Relaxed structures: MgZn2F6

Hydrostatic pressure was applied to MgZn2F6. The atoms and the lattice relaxed at each pressure.

MgZn2F6 (P-31m), relaxed in r2SCAN (our DFT code):
{"group": "P-31m", "cell": {"a": 5.097, "c": 4.435}, "sites": [["F", "6k", 0, 0.3278, 0.2547], ["Mg", "1a", 0, 0, 0], ["Zn", "2d", "1/3", "2/3", 0.5]]}

MgZn2F6 (P-31m), relaxed in PBEsol+D3(BJ) (GPAW):
{"group": "P-31m", "cell": {"a": 5.087, "c": 4.418}, "sites": [["F", "6k", 0, 0.3287, 0.2533], ["Mg", "1a", 0, 0, 0], ["Zn", "2d", "1/3", "2/3", 0.5]]}

MgZn2F6 (P-31m), relaxed in vdW-DF-cx (SIESTA):
{"group": "P-31m", "cell": {"a": 5.197, "c": 4.438}, "sites": [["F", "6k", 0, 0.3303, 0.2545], ["Mg", "1a", 0, 0, 0], ["Zn", "2d", "1/3", "2/3", 0.5]]}

MgZn2F6 (P-31m), at 4 GPa, relaxed in r2SCAN (our DFT code):
{"group": "P-31m", "cell": {"a": 5.054, "c": 4.353}, "sites": [["F", "6k", 0, 0.328, 0.2519], ["Mg", "1a", 0, 0, 0], ["Zn", "2d", "1/3", "2/3", 0.5]]}

MgZn2F6 (P-31m), at 4 GPa, relaxed in PBEsol (our DFT code):
{"group": "P-31m", "cell": {"a": 5.063, "c": 4.368}, "sites": [["F", "6k", 0, 0.3287, 0.252], ["Mg", "1a", 0, 0, 0], ["Zn", "2d", "1/3", "2/3", 0.5]]}

MgZn2F6 (P-31m), at 4 GPa, relaxed in PBEsol+D3(BJ) (GPAW):
{"group": "P-31m", "cell": {"a": 5.047, "c": 4.33}, "sites": [["F", "6k", 0, 0.329, 0.2504], ["Mg", "1a", 0, 0, 0], ["Zn", "2d", "1/3", "2/3", 0.5]]}

MgZn2F6 (P-31m), at 4 GPa, relaxed in vdW-DF-cx (SIESTA):
{"group": "P-31m", "cell": {"a": 5.156, "c": 4.344}, "sites": [["F", "6k", 0, 0.3305, 0.2513], ["Mg", "1a", 0, 0, 0], ["Zn", "2d", "1/3", "2/3", 0.5]]}

MgZn2F6 (P-31m), at 8 GPa, relaxed in r2SCAN (our DFT code):
{"group": "P-31m", "cell": {"a": 5.019, "c": 4.281}, "sites": [["F", "6k", 0, 0.3283, 0.2496], ["Mg", "1a", 0, 0, 0], ["Zn", "2d", "1/3", "2/3", 0.5]]}

MgZn2F6 (P-31m), at 8 GPa, relaxed in PBEsol (our DFT code):
{"group": "P-31m", "cell": {"a": 5.027, "c": 4.289}, "sites": [["F", "6k", 0, 0.329, 0.2494], ["Mg", "1a", 0, 0, 0], ["Zn", "2d", "1/3", "2/3", 0.5]]}

MgZn2F6 (P-31m), at 8 GPa, relaxed in PBEsol+D3(BJ) (GPAW):
{"group": "P-31m", "cell": {"a": 5.014, "c": 4.254}, "sites": [["F", "6k", 0, 0.3294, 0.248], ["Mg", "1a", 0, 0, 0], ["Zn", "2d", "1/3", "2/3", 0.5]]}

MgZn2F6 (P-31m), at 8 GPa, relaxed in vdW-DF-cx (SIESTA):
{"group": "P-31m", "cell": {"a": 5.132, "c": 4.222}, "sites": [["F", "6k", 0, 0.3307, 0.2481], ["Mg", "1a", 0, 0, 0], ["Zn", "2d", "1/3", "2/3", 0.5]]}

MgZn2F6 (P-31m), at 12 GPa, relaxed in r2SCAN (our DFT code):
{"group": "P-31m", "cell": {"a": 4.989, "c": 4.216}, "sites": [["F", "6k", 0, 0.3286, 0.2476], ["Mg", "1a", 0, 0, 0], ["Zn", "2d", "1/3", "2/3", 0.5]]}

MgZn2F6 (P-31m), at 12 GPa, relaxed in PBEsol (our DFT code):
{"group": "P-31m", "cell": {"a": 4.997, "c": 4.218}, "sites": [["F", "6k", 0, 0.3293, 0.2472], ["Mg", "1a", 0, 0, 0], ["Zn", "2d", "1/3", "2/3", 0.5]]}

MgZn2F6 (P-31m), at 12 GPa, relaxed in PBEsol+D3(BJ) (GPAW):
{"group": "P-31m", "cell": {"a": 4.987, "c": 4.185}, "sites": [["F", "6k", 0, 0.3297, 0.2459], ["Mg", "1a", 0, 0, 0], ["Zn", "2d", "1/3", "2/3", 0.5]]}

MgZn2F6 (P-31m), at 12 GPa, relaxed in vdW-DF-cx (SIESTA):
{"group": "P-31m", "cell": {"a": 5.116, "c": 4.114}, "sites": [["F", "6k", 0, 0.3314, 0.2458], ["Mg", "1a", 0, 0, 0], ["Zn", "2d", "1/3", "2/3", 0.5]]}

MgZn2F6 (P-31m), at 16 GPa, relaxed in r2SCAN (our DFT code):
{"group": "P-31m", "cell": {"a": 4.963, "c": 4.156}, "sites": [["F", "6k", 0, 0.3289, 0.2459], ["Mg", "1a", 0, 0, 0], ["Zn", "2d", "1/3", "2/3", 0.5]]}

MgZn2F6 (P-31m), at 16 GPa, relaxed in PBEsol (our DFT code):
{"group": "P-31m", "cell": {"a": 4.973, "c": 4.152}, "sites": [["F", "6k", 0, 0.3296, 0.2454], ["Mg", "1a", 0, 0, 0], ["Zn", "2d", "1/3", "2/3", 0.5]]}

MgZn2F6 (P-31m), at 16 GPa, relaxed in PBEsol+D3(BJ) (GPAW):
{"group": "P-31m", "cell": {"a": 4.965, "c": 4.117}, "sites": [["F", "6k", 0, 0.33, 0.2441], ["Mg", "1a", 0, 0, 0], ["Zn", "2d", "1/3", "2/3", 0.5]]}

MgZn2F6 (P-31m), at 16 GPa, relaxed in r2SCAN+D4 (our DFT code):
{"group": "P-31m", "cell": {"a": 4.957, "c": 4.142}, "sites": [["F", "6k", 0, 0.3289, 0.2455], ["Mg", "1a", 0, 0, 0], ["Zn", "2d", "1/3", "2/3", 0.5]]}

MgZn2F6 (P-31m), at 16 GPa, relaxed in vdW-DF-cx (SIESTA):
{"group": "P-31m", "cell": {"a": 5.088, "c": 4.043}, "sites": [["F", "6k", 0, 0.3316, 0.2439], ["Mg", "1a", 0, 0, 0], ["Zn", "2d", "1/3", "2/3", 0.5]]}
